Relaxed surfaces of LaHf2N3 (Immm)

Miller indices refer to the conventional cell with roughly a = 3.3 Å, b = 4.4 Å, c = 11.6 Å. A slab's termination, or an adsorbate's site, needn't be the most stable one. Unless it was free, the lattice is the bulk crystal's, which may come from another functional.

A (001) slab (12 Hf, 6 La and 18 N atoms), relaxed in PBEsol with the first 16 atoms held:
36
Lattice="4.3763 0 0 0 6.8361 0 0 0 32.445" pbc="T T F"
La 0 0 13.422
N 2.188 1.709 13.422
La 0 3.418 13.422
N 2.188 5.127 13.422
Hf 2.188 1.709 15.5
Hf 2.188 5.127 15.5
N 0 1.709 15.575
N 0 5.127 15.575
Hf 0 0 16.945
N 2.188 0 16.87
Hf 0 3.418 16.945
N 2.188 3.418 16.87
N 0 0 19.023
La 2.188 1.709 19.023
N 0 3.418 19.023
La 2.188 5.127 19.023
La 2.188 5.125 7.876
N 0 5.126 8.469
Hf 0 3.544 9.937
N 2.188 3.481 9.864
Hf 0 6.709 9.935
N 2.188 6.772 9.862
N 0 1.708 11.127
Hf 2.188 1.708 11.282
N 0 5.127 11.318
Hf 2.188 5.128 11.403
Hf 0 3.418 21.042
N 2.188 3.418 21.127
Hf 0 0 21.163
N 2.188 0 21.318
Hf 2.188 1.836 22.509
Hf 2.188 5.001 22.509
N 0 1.773 22.582
N 0 5.064 22.583
N 2.188 3.417 23.976
La 0 3.42 24.569

A (101) slab (10 Hf, 5 La and 15 N atoms), relaxed in PBEsol with the first 14 atoms held:
30
Lattice="4.3763 0 0 -2.1881 5.8566 0 0 0 30.9802" pbc="T T F"
Hf 0 0.99 12.324
N 2.188 1.062 12.346
La 0 4.36 13.352
N 0 1.802 14.359
Hf 2.188 1.874 14.381
N 2.188 3.862 14.987
N 2.188 0.065 15.615
Hf 2.188 5.849 15.593
La 0 3.363 16.622
N 0 0.804 17.628
Hf 2.188 0.877 17.65
N 2.188 2.864 18.256
N 0 4.924 18.885
Hf 2.188 4.852 18.863
N 0 3.555 7.762
Hf 2.188 3.857 7.881
N 2.188 5.691 8.644
Hf 0 1.906 9.018
N 2.188 2.117 9.138
La 0 5.353 9.937
N 0 2.755 11.042
Hf 2.188 2.87 11.127
N 2.188 4.848 11.767
La 0 2.385 19.79
Hf 0 5.713 20.917
N 2.188 5.825 20.957
N 2.188 1.833 21.809
Hf 2.188 3.897 22.005
N 0 3.934 22.091
La 0 1.634 22.984

A (112) slab (10 Hf, 5 La and 15 N atoms), relaxed in PBEsol:
30
Lattice="5.5529 0 0 -0.6725 6.2157 0 0 0 27.1518" pbc="T T F"
Hf 0.75 1.935 7.994
N 5.23 0.223 8.519
N 0.651 3.801 8.735
La 3.568 3.919 8.817
N 2.299 1.328 9.079
Hf 0.654 5.702 9.639
Hf 4.113 0.844 10.169
N 2.412 5.233 10.842
N 4.093 2.739 11.093
La 1.346 2.701 11.188
N 0.291 0.2 11.438
Hf 4.134 4.601 12.049
Hf 1.354 5.883 12.673
N 0.29 4.063 13.292
N 2.017 1.546 13.576
La 4.794 1.546 13.576
N 3.072 5.245 13.86
Hf 2.009 3.425 14.479
Hf 4.782 4.707 15.103
N 3.744 2.892 15.714
La 2.689 0.391 15.964
N 5.495 0.353 16.059
N 0.95 4.074 16.31
Hf -0.078 2.248 16.983
Hf 2.709 3.605 17.512
N 1.736 1.764 18.073
La -0.205 5.388 18.335
N 2.712 5.507 18.417
N 4.358 2.869 18.633
Hf 3.285 1.157 19.158

A (103) slab (20 Hf, 10 La and 30 N atoms), relaxed in PBEsol:
60
Lattice="4.3763 0 0 0 15.1876 0 0 0 28.2469" pbc="T T F"
La 2.188 14.189 8.736
N 0 3.765 8.859
N 2.188 11.383 8.888
Hf 2.188 3.789 9.036
N 2.188 1.592 9.061
Hf 0 11.4 9.09
Hf 0 1.639 9.226
La 0 6.487 9.166
N 0 14.687 9.168
N 0 9.296 9.418
Hf 2.188 9.34 9.452
N 2.188 5.421 10.266
N 0 12.305 10.833
N 0 1.45 11.328
Hf 0 14.409 11.347
Hf 2.188 1.573 11.376
N 2.188 14.433 11.467
La 0 4.198 11.599
Hf 0 9.117 11.624
N 2.188 9.109 11.572
La 2.188 11.751 11.716
N 0 6.908 11.751
Hf 2.188 6.912 11.754
N 2.188 3.036 12.808
N 0 10.566 13.182
N 0 14.099 13.608
Hf 2.188 14.328 13.743
N 2.188 6.675 13.947
La 0 1.845 13.982
Hf 0 6.736 13.972
Hf 2.188 4.506 14.275
N 0 4.568 14.3
La 2.188 9.397 14.265
Hf 0 12.102 14.504
N 2.188 12.331 14.639
N 2.188 0.677 15.064
N 0 8.207 15.439
Hf 0 4.33 16.493
N 2.188 4.334 16.496
La 0 14.679 16.531
Hf 2.188 2.126 16.623
La 2.188 7.044 16.648
N 0 2.133 16.675
N 0 11.997 16.78
Hf 0 9.67 16.871
N 2.188 9.793 16.919
Hf 2.188 12.021 16.9
N 2.188 14.125 17.413
N 0 5.821 17.981
Hf 0 1.902 18.795
N 2.188 1.946 18.829
Hf 2.188 9.603 19.021
La 2.188 4.755 19.081
N 2.188 11.743 19.079
Hf 0 7.454 19.21
N 0 9.65 19.186
Hf 2.188 15.03 19.157
N 2.188 7.478 19.388
N 0 15.047 19.359
La 0 12.241 19.511

A (103) slab (28 Hf, 14 La and 42 N atoms), relaxed in PBEsol:
84
Lattice="4.3763 0 0 0 15.1876 0 0 0 33.2896" pbc="T T F"
N 0 14.924 8.609
N 0 3.755 8.719
Hf 2.188 3.819 8.889
N 2.188 11.21 8.879
La 2.188 14.034 8.97
La 0 6.415 9.143
Hf 0 11.228 9.12
N 0 9.05 9.226
Hf 0 1.612 9.277
Hf 2.188 9.166 9.336
N 2.188 1.794 9.411
N 2.188 5.24 10.304
N 0 12.705 10.499
N 0 1.41 11.401
Hf 2.188 1.45 11.501
N 2.188 8.969 11.459
Hf 0 9.054 11.508
La 2.188 11.703 11.644
La 0 4.156 11.66
N 0 6.794 11.726
Hf 2.188 6.822 11.744
Hf 0 14.406 11.68
N 2.188 14.464 11.709
N 2.188 2.991 12.887
N 0 10.552 12.928
N 2.188 6.687 13.933
N 0 14.266 13.87
Hf 2.188 14.339 13.944
Hf 0 6.747 13.973
La 0 1.833 14.129
La 2.188 9.403 14.143
Hf 2.188 4.537 14.281
N 0 4.559 14.307
Hf 0 12.121 14.279
N 2.188 12.171 14.312
N 2.188 0.666 15.358
N 0 8.256 15.401
Hf 0 4.433 16.5
N 2.188 4.362 16.466
N 0 11.961 16.451
Hf 2.188 12.021 16.495
La 0 14.704 16.634
La 2.188 7.111 16.655
Hf 2.188 2.194 16.789
N 0 2.265 16.824
Hf 0 9.793 16.795
N 2.188 9.853 16.839
N 0 5.961 17.932
N 2.188 13.558 17.888
Hf 0 2.09 19.009
N 2.188 2.068 18.983
N 0 9.643 18.978
Hf 2.188 9.694 19.011
La 0 12.411 19.146
La 2.188 4.794 19.16
Hf 0 7.476 19.346
Hf 2.188 15.067 19.317
N 2.188 7.548 19.42
N 0 15.128 19.357
N 0 3.636 20.403
N 2.188 11.263 20.361
Hf 0 14.992 21.546
La 2.188 2.471 21.629
N 0 7.351 21.581
Hf 2.188 7.408 21.609
La 0 10.111 21.645
N 2.188 15.021 21.563
Hf 0 5.177 21.789
N 0 12.845 21.83
Hf 2.188 12.761 21.781
N 2.188 5.217 21.889
N 2.188 9.11 22.79
N 0 1.387 22.986
N 0 4.833 23.878
Hf 2.188 5.015 24.013
Hf 0 12.648 23.953
La 2.188 0.212 24.146
N 2.188 12.765 24.064
Hf 2.188 10.586 24.169
La 0 7.78 24.32
Hf 0 2.808 24.4
N 0 10.604 24.411
N 2.188 2.872 24.571
N 2.188 6.89 24.68

A (101) slab (20 Hf, 10 La and 30 N atoms), relaxed in PBEsol:
60
Lattice="4.3763 0 0 0 11.7131 0 0 0 31.9864" pbc="T T F"
La 2.188 0.265 8.037
N 2.188 9.618 8.808
N 0 3.605 8.877
Hf 2.188 3.909 8.928
Hf 0 9.665 8.972
N 0 0.013 9.141
N 2.188 5.755 9.635
N 2.188 1.9 10.014
Hf 2.188 7.803 10.003
Hf 0 1.966 10.06
N 0 7.837 10.094
La 0 5.391 10.903
La 2.188 11.169 11.209
N 2.188 8.584 12.046
N 0 2.754 12.085
Hf 2.188 2.886 12.071
Hf 0 8.741 12.085
N 2.188 4.842 12.75
N 0 10.71 12.745
Hf 2.188 6.84 13.324
Hf 0 0.996 13.353
N 2.188 1.044 13.359
N 0 6.931 13.364
La 0 4.36 14.307
La 2.188 10.22 14.403
N 2.188 7.643 15.347
N 0 1.827 15.378
Hf 2.188 1.875 15.383
Hf 0 7.727 15.39
N 2.188 3.876 15.974
N 0 9.704 16.012
N 2.188 0.04 16.608
N 0 5.937 16.639
Hf 2.188 5.853 16.596
Hf 0 11.705 16.603
La 0 3.36 17.583
La 2.188 9.22 17.68
N 0 0.823 18.628
Hf 2.188 0.871 18.633
N 2.188 6.649 18.623
Hf 0 6.74 18.663
N 2.188 2.87 19.241
N 0 8.738 19.237
Hf 2.188 4.839 19.902
N 0 4.996 19.941
Hf 0 10.694 19.915
N 2.188 10.826 19.901
La 0 2.411 20.777
La 2.188 8.189 21.084
N 2.188 5.743 21.893
Hf 2.188 11.613 21.927
Hf 0 5.777 21.983
N 0 11.68 21.972
N 0 7.825 22.351
N 2.188 1.853 22.845
Hf 2.188 3.915 23.014
Hf 0 9.671 23.059
N 2.188 9.975 23.11
N 0 3.962 23.179
La 0 1.602 23.95

A (103) slab (10 Hf, 5 La and 15 N atoms), relaxed in PBEsol with the first 12 atoms held:
30
Lattice="4.3763 0 0 -2.1881 7.5938 0 0 0 27.1795" pbc="T T F"
N 2.188 2.978 11.795
Hf 0 6.731 12.914
N 2.188 6.676 12.863
La 0 1.824 13.056
Hf 2.188 4.511 13.198
N 0 4.567 13.249
N 2.188 0.67 14.317
Hf 0 4.424 15.435
N 2.188 4.368 15.384
La 2.188 7.11 15.577
Hf 2.188 2.203 15.72
N 0 2.259 15.771
N 0 3.602 7.827
Hf 2.188 3.645 8.003
N 2.188 1.427 8.136
La 0 6.295 8.093
Hf 0 1.572 8.259
N 2.188 5.288 9.208
N 0 1.371 10.375
Hf 2.188 1.452 10.396
La 0 4.097 10.596
N 0 6.803 10.679
Hf 2.188 6.817 10.67
N 0 6.118 16.743
N 2.188 1.835 17.806
Hf 0 2.018 17.929
La 2.188 4.711 18.198
Hf 0 7.402 18.26
N 2.188 7.429 18.523
N 0 3.861 18.653

A (213) slab (16 Hf, 8 La and 24 N atoms), relaxed in PBEsol with the first 17 atoms held:
48
Lattice="6.252 0 0 2.1289 9.1519 0 0 0 27.5208" pbc="T T F"
N 5.547 0.624 11.676
Hf 1.587 4.915 12.213
La 3.15 1.82 12.296
Hf 6.842 7.878 12.379
N 0.754 3.016 12.916
N 3.449 4.482 13.028
N 6.144 5.947 13.14
Hf 6.307 1.086 13.678
Hf 5.311 4.049 13.843
La 3.748 7.143 13.76
N 7.603 8.339 14.38
N 1.917 0.653 14.493
N 4.613 2.118 14.605
Hf 6.905 6.409 15.142
La 2.216 3.314 15.225
Hf 3.779 0.22 15.307
N 6.071 4.51 15.845
Hf 3.885 7.241 8.006
La 5.398 4.322 8.094
N 3.153 5.398 8.547
N 5.773 6.743 8.611
N 2.24 8.235 8.805
La 4.111 0.193 9.379
Hf 2.514 3.43 9.399
Hf 7.7 6.38 9.473
N 4.443 2.895 9.856
N 1.686 1.612 10.098
N 6.945 4.454 10.145
Hf 3.123 8.775 10.654
Hf 6.27 2.547 10.925
La 4.643 5.709 10.925
N 2.26 6.861 11.453
N 5.001 8.336 11.506
N 2.519 5.92 15.992
N 5.267 7.439 16.093
Hf 5.351 2.571 16.617
La 2.836 8.752 16.763
Hf 4.396 5.516 16.851
N 4.562 0.671 17.267
N 1.023 2.24 17.37
N 3.693 3.551 17.484
La 1.338 4.875 18.042
Hf 2.807 1.699 18.123
Hf 6.138 7.901 18.073
N 5.015 6.158 18.732
N 1.781 7.242 18.777
N 4.506 8.944 18.977
Hf 3.596 7.296 19.609

A (105) slab (24 Hf, 12 La and 36 N atoms), relaxed in PBEsol:
72
Lattice="4.3763 0 0 0 20.4351 0 0 0 26.8835" pbc="T T F"
La 2.188 1.513 7.858
N 0 1.853 8.374
N 0 14.388 8.482
Hf 2.188 14.472 8.561
N 2.188 3.906 8.68
Hf 0 3.919 8.843
N 0 6.103 8.819
N 2.188 16.471 8.793
Hf 0 16.523 8.939
Hf 2.188 6.038 9.076
N 2.188 9.724 9.34
La 0 8.769 9.552
La 2.188 18.884 9.827
N 2.188 1.097 10.406
N 2.188 13.545 10.415
Hf 0 1.206 10.476
Hf 2.188 11.332 10.486
Hf 0 13.663 10.574
N 0 17.642 10.615
N 0 11.5 10.671
N 0 3.293 10.848
N 2.188 7.131 10.773
Hf 2.188 3.361 10.917
La 2.188 16.153 11.586
La 0 5.905 11.652
N 0 8.505 12.392
Hf 2.188 8.458 12.359
N 0 14.691 12.405
Hf 0 18.772 12.403
N 2.188 18.757 12.391
N 2.188 10.645 12.49
N 0 0.514 12.641
N 2.188 4.478 12.634
Hf 0 10.669 12.597
Hf 2.188 0.559 12.663
La 2.188 13.334 13.377
La 0 3.026 13.507
N 0 11.882 14.25
Hf 0 15.801 14.22
N 2.188 15.845 14.242
Hf 2.188 5.691 14.287
N 0 5.714 14.393
N 2.188 1.668 14.479
Hf 0 7.902 14.525
N 2.188 7.855 14.491
N 0 18.038 14.493
Hf 2.188 18.023 14.481
La 2.188 10.455 15.232
La 0 0.207 15.297
Hf 0 12.999 15.966
N 2.188 13.067 16.035
N 0 9.228 16.11
N 2.188 4.86 16.213
Hf 2.188 2.697 16.309
N 2.188 19.153 16.268
Hf 0 5.028 16.397
Hf 2.188 15.153 16.408
N 0 2.815 16.469
N 0 15.263 16.478
La 0 17.911 17.056
La 2.188 7.591 17.331
N 0 6.636 17.543
Hf 0 10.322 17.807
Hf 2.188 20.272 17.944
Hf 2.188 12.44 18.04
N 2.188 10.257 18.064
N 0 20.324 18.091
N 0 12.453 18.203
Hf 0 1.888 18.322
N 2.188 1.972 18.401
N 2.188 14.507 18.51
La 0 14.847 19.025

A (215) slab (32 Hf, 16 La and 48 N atoms), relaxed in PBEsol:
96
Lattice="8.7972 0 0 2.9369 14.6789 0 0 0 26.022" pbc="T T F"
Hf 4.725 1.872 7.832
Hf 1.869 8.885 8.09
N 6.325 2.964 8.339
N 3.073 7.179 8.438
N 11.633 14.414 8.409
N 5.512 0.201 8.566
La 4.562 5.1 8.565
N 3.431 10.116 8.582
La 10.728 12.345 8.581
Hf 7.427 1.129 9.033
N 3.368 2.717 9.011
N 9.253 9.89 9.117
Hf 7.831 4.215 9.243
Hf 4.561 8.443 9.212
Hf 4.987 11.401 9.442
La 1.851 0.218 9.64
N 8.994 2.443 9.744
N 6.228 9.645 9.739
La 7.913 7.66 9.836
N 9.526 5.354 9.861
N 6.616 12.64 9.886
Hf 1.914 3.659 10.272
N 6.489 5.233 10.342
Hf 7.856 10.953 10.319
Hf 2.275 6.758 10.418
Hf 8.121 14.071 10.435
N 3.611 12.496 10.494
N 3.548 4.991 10.927
N 9.419 12.344 10.957
N 6.958 0.647 11.064
La 5.211 2.889 11.076
La 2.318 10.153 11.149
N 3.992 8.04 11.188
Hf 5.201 6.296 11.634
N 3.927 0.473 11.691
N 9.781 7.809 11.712
Hf 11.047 13.616 11.657
Hf 8.522 2.032 11.799
Hf 5.61 9.387 11.885
N 0.935 0.264 12.279
N 6.853 7.566 12.294
N 1.393 3.314 12.365
La 8.495 5.489 12.372
N 7.303 10.637 12.436
La 5.582 12.797 12.384
Hf 2.604 1.543 12.896
N 7.166 3.079 12.943
Hf 8.48 8.876 12.969
Hf 2.98 4.652 13.053
N 4.294 10.448 13.079
Hf 8.856 11.985 13.126
La 5.878 0.731 13.638
N 4.157 2.891 13.586
La 2.965 8.039 13.65
N 4.607 5.962 13.728
N 10.067 10.214 13.657
N 10.525 13.264 13.743
Hf 5.85 4.14 14.137
Hf 2.938 11.496 14.223
N 1.679 5.719 14.31
N 7.533 13.055 14.331
Hf 6.259 7.232 14.388
Hf 3.349 14.59 14.365
N 7.468 5.488 14.834
La 9.142 3.375 14.873
La 6.249 10.639 14.946
N 4.503 12.881 14.958
N 2.041 1.183 15.065
N 7.912 8.537 15.095
N 7.849 1.031 15.528
Hf 9.185 6.77 15.604
Hf 6.276 14.136 15.587
Hf 3.604 2.575 15.703
N 4.971 8.295 15.68
Hf 9.546 9.869 15.75
N 4.844 0.888 16.136
La 3.547 5.868 16.186
N 1.934 8.174 16.161
N 5.232 3.883 16.283
N 2.466 11.084 16.278
La 9.61 13.31 16.382
Hf 6.473 2.126 16.58
Hf 6.899 5.085 16.81
Hf 3.63 9.313 16.779
N 2.207 3.638 16.905
N 8.092 10.811 17.011
Hf 4.033 12.399 16.989
La 0.732 1.183 17.441
N 8.029 3.412 17.44
La 6.898 8.428 17.457
N 5.948 13.327 17.456
N 8.387 6.349 17.584
N 2.764 13.793 17.613
N 5.135 10.564 17.683
Hf 9.591 4.643 17.932
Hf 6.735 11.656 18.19

A (215) slab (16 Hf, 8 La and 24 N atoms), relaxed in PBEsol with the first 19 atoms held:
48
Lattice="7.9027 0 0 3.2618 8.1701 0 0 0 25.9278" pbc="T T F"
N 4.559 5.133 11.014
La 7.194 5.915 11.064
N 9.829 6.697 11.115
Hf 4.006 7.163 11.619
N 8.909 3.83 11.713
Hf 5.908 0.496 11.807
N 7.988 0.963 12.312
La 2.72 1.744 12.362
N 5.356 2.526 12.413
Hf 7.436 2.993 12.917
N 7.697 7.829 13.011
Hf 4.696 4.496 13.105
N 6.776 4.962 13.609
La 9.411 5.744 13.66
N 4.144 6.526 13.71
Hf 6.224 6.993 14.215
N 3.223 3.659 14.309
Hf 0.223 0.326 14.403
N 2.303 0.792 14.907
Hf 7.986 5.086 7.883
N 7.516 6.983 8.381
N 3.461 8.036 8.376
N 9.871 5.251 8.545
La 4.902 6.349 8.518
N 6.762 4.08 9.081
Hf 9.625 7.348 9.059
Hf 3.73 0.688 9.342
La 8.325 1.866 9.647
N 5.777 1.143 9.753
N 3.24 2.667 9.877
Hf 5.263 3.169 10.314
Hf 2.48 4.604 10.449
N 5.544 7.966 10.455
La 4.91 1.579 14.903
N 7.543 2.338 15.067
Hf 1.748 2.87 15.624
Hf 6.891 4.338 15.716
N 9.938 7.682 15.672
N 8.908 4.839 16.141
La 3.757 5.472 16.219
N 6.278 6.32 16.325
Hf 8.413 6.818 16.697
Hf 2.467 0.132 16.885
N 5.423 3.375 16.96
La 7.114 1.398 17.426
N 4.429 0.589 17.473
N 1.83 1.99 17.592
Hf 3.881 2.489 17.949
